Relaxed structures from a DFT study of these cases:
- O in place of one Al atom in the top plane of the Al/Co-terminated CoAl(110) surface
- O in place of one Al atom 2.1 Å below the Al/Co-terminated CoAl(110) surface
- O in place of one Al atom 4.1 Å below the Al/Co-terminated CoAl(110) surface

They can include metastable forms, forms that only their symmetry keeps from distorting, and reference structures, such as a clean host or a free molecule. Many lattices were held, and may come from another functional. Learned potentials proposed many of the starting structures, and made any amorphous part.

A slab (35 Al, 36 Co and 1 O atoms), relaxed in rev-vdW-DF2 with the first 24 atoms held:
72
Lattice="8.509 0 0 -2.8363 8.0223 0 0 0 23.5" pbc="T T F"
Al 0 0 5.5
Co 6.145 0.669 5.5
Al 3.782 1.337 5.5
Co 1.418 2.006 5.5
Al -0.945 2.674 5.5
Co 5.2 3.343 5.5
Al 2.836 4.011 5.5
Co 0.473 4.68 5.5
Al -1.891 5.348 5.5
Co 4.255 6.017 5.5
Al 1.891 6.685 5.5
Co -0.473 7.354 5.5
Co 4.255 0 7.506
Al 1.891 0.669 7.506
Co -0.473 1.337 7.506
Al 5.673 2.006 7.506
Co 3.309 2.674 7.506
Al 0.945 3.343 7.506
Co -1.418 4.011 7.506
Al 4.727 4.68 7.506
Co 2.364 5.348 7.506
Al 0 6.017 7.506
Co -2.364 6.685 7.506
Al 3.782 7.354 7.506
Co 6.147 0.67 9.511
Al 3.781 1.34 9.503
Co 1.419 2.007 9.511
Al -0.946 2.677 9.502
Co 5.199 3.345 9.515
Al 2.837 4.011 9.507
Co 0.472 4.68 9.513
Al 6.616 5.349 9.506
Co 4.253 6.016 9.519
Al 1.892 6.683 9.502
Co -0.472 7.352 9.508
Al -2.835 8.019 9.502
Al 1.894 0.666 11.521
Co -0.462 1.341 11.49
Al 5.671 2.007 11.527
Co 3.306 2.677 11.512
Al 0.95 3.347 11.526
Co -1.417 4.015 11.508
Al 4.73 4.674 11.543
Co 2.362 5.346 11.512
Al -0.008 6.013 11.527
Co 6.143 6.683 11.508
Al 3.778 7.364 11.532
Co 1.412 8.017 11.487
Al -0.006 0.022 13.503
Co 6.141 0.672 13.516
Al 3.799 1.313 13.502
Co 1.452 2.021 13.516
Al 7.568 2.653 13.487
Co 5.209 3.325 13.511
Co 0.457 4.667 13.531
Co 4.253 6.03 13.514
Al 1.881 6.693 13.498
Co -0.49 7.346 13.509
Al 2.849 4.025 13.556
Al 6.605 5.343 13.558
Co -0.434 1.387 15.415
Co 3.524 2.643 15.423
Co 6.97 3.826 15.426
Co 2.312 5.431 15.439
Co -2.386 6.78 15.434
Co 1.361 7.975 15.416
Al 1.896 0.724 15.627
Al 1.013 3.362 15.613
Al -0.081 5.968 15.63
Al 3.746 7.472 15.618
Al 4.645 4.921 15.693
O 5.231 3.273 16.08

A slab (35 Al, 36 Co and 1 O atoms), relaxed in rev-vdW-DF2 with the first 24 atoms held:
72
Lattice="8.509 0 0 -2.8363 8.0223 0 0 0 23.5" pbc="T T F"
Al 0 0 5.5
Co 6.145 0.669 5.5
Al 3.782 1.337 5.5
Co 1.418 2.006 5.5
Al -0.945 2.674 5.5
Co 5.2 3.343 5.5
Al 2.836 4.011 5.5
Co 0.473 4.68 5.5
Al -1.891 5.348 5.5
Co 4.255 6.017 5.5
Al 1.891 6.685 5.5
Co -0.473 7.354 5.5
Co 4.255 0 7.506
Al 1.891 0.669 7.506
Co -0.473 1.337 7.506
Al 5.673 2.006 7.506
Co 3.309 2.674 7.506
Al 0.945 3.343 7.506
Co -1.418 4.011 7.506
Al 4.727 4.68 7.506
Co 2.364 5.348 7.506
Al 0 6.017 7.506
Co -2.364 6.685 7.506
Al 3.782 7.354 7.506
Al 0 0 9.505
Co 6.146 0.669 9.514
Al 3.781 1.338 9.501
Co 1.417 2.007 9.513
Al -0.945 2.674 9.503
Co 5.201 3.343 9.513
Al 2.836 4.013 9.503
Co 0.472 4.679 9.513
Al -1.891 5.348 9.504
Co 4.256 6.017 9.516
Al 1.892 6.683 9.502
Co -0.473 7.353 9.511
Al 1.883 0.672 11.527
Co -0.47 1.341 11.505
Al 5.67 2.005 11.535
Co 3.302 2.676 11.497
Al 0.943 3.346 11.536
Co -1.414 4.01 11.5
Al 4.731 4.668 11.537
Co 2.365 5.346 11.504
Al -0.001 6.007 11.531
Co 6.142 6.685 11.503
Al 3.775 7.366 11.536
Co 1.41 8.018 11.491
Co 6.142 0.669 13.545
Al 3.795 1.335 13.471
Co 1.4 2.016 13.541
Al 7.533 2.668 13.509
Co 5.201 3.345 13.54
Al 2.843 4.007 13.531
Al 6.615 5.342 13.514
Co 4.247 6.016 13.497
Al 1.881 6.689 13.506
Co -0.487 7.352 13.501
Al 5.66 8.021 13.518
Co 0.472 4.66 13.554
Co 4.229 0.051 15.395
Co 3.366 2.564 15.403
Co 2.363 5.401 15.435
Co 6.12 6.659 15.431
Co 7.947 1.361 15.488
Co 7.036 3.968 15.494
Al 1.839 0.64 15.603
Al 4.684 4.651 15.601
Al 0.002 6.044 15.622
Al 3.752 7.372 15.611
Al 1.152 3.393 15.737
O -0.377 2.884 16.547

A slab (35 Al, 36 Co and 1 O atoms), relaxed in rev-vdW-DF2 with the first 24 atoms held:
72
Lattice="8.509 0 0 -2.8363 8.0223 0 0 0 23.5" pbc="T T F"
Al 0 0 5.5
Co 6.145 0.669 5.5
Al 3.782 1.337 5.5
Co 1.418 2.006 5.5
Al -0.945 2.674 5.5
Co 5.2 3.343 5.5
Al 2.836 4.011 5.5
Co 0.473 4.68 5.5
Al -1.891 5.348 5.5
Co 4.255 6.017 5.5
Al 1.891 6.685 5.5
Co -0.473 7.354 5.5
Co 4.255 0 7.506
Al 1.891 0.669 7.506
Co -0.473 1.337 7.506
Al 5.673 2.006 7.506
Co 3.309 2.674 7.506
Al 0.945 3.343 7.506
Co -1.418 4.011 7.506
Al 4.727 4.68 7.506
Co 2.364 5.348 7.506
Al 0 6.017 7.506
Co -2.364 6.685 7.506
Al 3.782 7.354 7.506
Co 6.144 0.668 9.509
Al 3.777 1.35 9.511
Co 1.411 2.006 9.506
Al -0.945 2.675 9.51
Co 5.206 3.346 9.501
Al 2.836 4.011 9.51
Co 0.465 4.675 9.51
Al -1.89 5.349 9.511
Co 4.263 6.019 9.502
Al 1.896 6.672 9.511
Co -0.471 7.353 9.513
Al -2.835 8.021 9.51
Co 4.259 0.001 11.48
Al 1.893 0.678 11.519
Co -0.473 1.342 11.504
Al 5.668 2.015 11.518
Co 3.308 2.684 11.505
Al 0.978 3.356 11.545
Co 7.086 4.011 11.516
Al 4.705 4.673 11.513
Co 2.371 5.341 11.506
Al 0.011 6.008 11.526
Co -2.36 6.68 11.526
Al 3.788 7.346 11.519
Al 0.023 0.017 13.522
Co 6.171 0.677 13.499
Al 3.796 1.322 13.462
Co 1.457 2.035 13.495
Al -0.93 2.687 13.523
Co 5.179 3.363 13.511
Co 0.532 4.674 13.51
Co 4.258 5.995 13.511
Al 1.894 6.706 13.462
Co -0.458 7.363 13.503
Al -1.823 5.353 13.56
O 3.878 4.387 14.617
Co 3.367 2.706 15.286
Co 2.422 5.368 15.299
Co 4.303 0.011 15.417
Co -0.426 1.355 15.444
Co -1.335 3.989 15.472
Co -2.284 6.764 15.457
Al 1.954 0.729 15.632
Al 0.993 3.342 15.606
Al 0.061 6.017 15.626
Al 5.73 2.004 15.674
Al 3.839 7.393 15.673
Al 5.023 4.797 16.016

A slab (35 Al, 36 Co and 1 O atoms), relaxed in rev-vdW-DF2 with the first 24 atoms held:
72
Lattice="8.509 0 0 -2.8363 8.0223 0 0 0 23.5" pbc="T T F"
Al 0 0 5.5
Co 6.145 0.669 5.5
Al 3.782 1.337 5.5
Co 1.418 2.006 5.5
Al -0.945 2.674 5.5
Co 5.2 3.343 5.5
Al 2.836 4.011 5.5
Co 0.473 4.68 5.5
Al -1.891 5.348 5.5
Co 4.255 6.017 5.5
Al 1.891 6.685 5.5
Co -0.473 7.354 5.5
Co 4.255 0 7.506
Al 1.891 0.669 7.506
Co -0.473 1.337 7.506
Al 5.673 2.006 7.506
Co 3.309 2.674 7.506
Al 0.945 3.343 7.506
Co -1.418 4.011 7.506
Al 4.727 4.68 7.506
Co 2.364 5.348 7.506
Al 0 6.017 7.506
Co -2.364 6.685 7.506
Al 3.782 7.354 7.506
Co 6.144 0.664 9.519
Al 3.783 1.333 9.508
Co 1.421 2.007 9.495
Al -0.945 2.681 9.503
Co 5.198 3.346 9.507
Al 2.832 4.015 9.507
Co 0.477 4.679 9.501
Al -1.852 5.363 9.537
Co 4.249 6.014 9.51
Al 1.866 6.676 9.488
Co -0.468 7.358 9.501
Al -2.829 8.016 9.504
Al 1.887 0.67 11.482
Co -0.461 1.343 11.5
Al 5.691 2.015 11.525
Co 3.328 2.682 11.512
Al 0.941 3.339 11.482
Co -1.402 4.016 11.495
Al 4.741 4.693 11.524
Co 2.335 5.353 11.506
Co -2.337 6.689 11.5
Al 3.834 7.358 11.536
Co 1.404 8.001 11.506
O 0.882 6.329 12.425
Co 0.514 4.708 13.439
Co -0.424 7.357 13.44
Al 0.054 0.012 13.512
Co 6.213 0.707 13.52
Co 1.463 2.02 13.493
Al -0.894 2.702 13.505
Co 5.244 3.356 13.509
Al -1.854 5.354 13.475
Co 4.321 6.024 13.527
Al 3.838 1.367 13.556
Al 2.897 4.02 13.555
Al 2.094 6.76 13.718
Co -0.401 1.366 15.43
Co -1.332 4.059 15.409
Co -2.265 6.695 15.414
Co 4.327 0.063 15.512
Co 3.376 2.697 15.473
Co 2.456 5.343 15.509
Al 1.956 0.683 15.626
Al 1.006 3.371 15.626
Al 5.757 2.057 15.661
Al 4.817 4.696 15.66
Al 0.092 6.048 15.693
Al 3.89 7.381 15.707

A slab (35 Al, 36 Co and 1 O atoms), relaxed in rev-vdW-DF2 with the first 24 atoms held:
72
Lattice="8.509 0 0 -2.8363 8.0223 0 0 0 23.5" pbc="T T F"
Al 0 0 5.5
Co 6.145 0.669 5.5
Al 3.782 1.337 5.5
Co 1.418 2.006 5.5
Al -0.945 2.674 5.5
Co 5.2 3.343 5.5
Al 2.836 4.011 5.5
Co 0.473 4.68 5.5
Al -1.891 5.348 5.5
Co 4.255 6.017 5.5
Al 1.891 6.685 5.5
Co -0.473 7.354 5.5
Co 4.255 0 7.506
Al 1.891 0.669 7.506
Co -0.473 1.337 7.506
Al 5.673 2.006 7.506
Co 3.309 2.674 7.506
Al 0.945 3.343 7.506
Co -1.418 4.011 7.506
Al 4.727 4.68 7.506
Co 2.364 5.348 7.506
Al 0 6.017 7.506
Co -2.364 6.685 7.506
Al 3.782 7.354 7.506
Co 6.159 0.671 9.505
Al 3.789 1.326 9.51
Co 1.426 1.99 9.502
Al -0.94 2.658 9.5
Co 5.209 3.344 9.517
Al 2.846 3.995 9.501
Co 0.457 4.719 9.533
Al 6.601 5.384 9.505
Co 4.233 6.013 9.506
Al 1.875 6.722 9.505
Co -0.471 7.348 9.491
Al -2.829 8.009 9.51
Co 4.277 -0.001 11.512
Al 1.932 0.561 11.519
Co 8.043 1.315 11.511
Al 5.692 2.001 11.523
Co 3.327 2.657 11.509
Al 1.019 3.144 11.519
Co -1.406 4.068 11.506
Al 4.71 4.685 11.522
O 0.403 4.864 11.51
Co 2.312 5.383 11.51
Co 6.133 6.67 11.51
Al 3.787 7.346 11.524
Co 0.453 4.743 13.447
Co 6.166 0.674 13.514
Al 3.796 1.324 13.528
Co 1.431 1.977 13.51
Al -0.934 2.663 13.533
Co 5.208 3.343 13.494
Al 2.843 3.992 13.532
Al 6.593 5.382 13.529
Co 4.233 6.011 13.509
Al 1.885 6.729 13.534
Co -0.464 7.337 13.512
Al -2.828 8.002 13.53
Co -0.461 1.331 15.447
Co 3.31 2.662 15.443
Co -1.415 4.024 15.428
Co 2.36 5.349 15.431
Co 4.271 0.014 15.469
Co 6.137 6.679 15.466
Al 1.9 0.647 15.62
Al 5.685 2.021 15.64
Al 0.944 3.349 15.601
Al 4.721 4.673 15.641
Al 0.004 6.027 15.627
Al 3.784 7.348 15.646
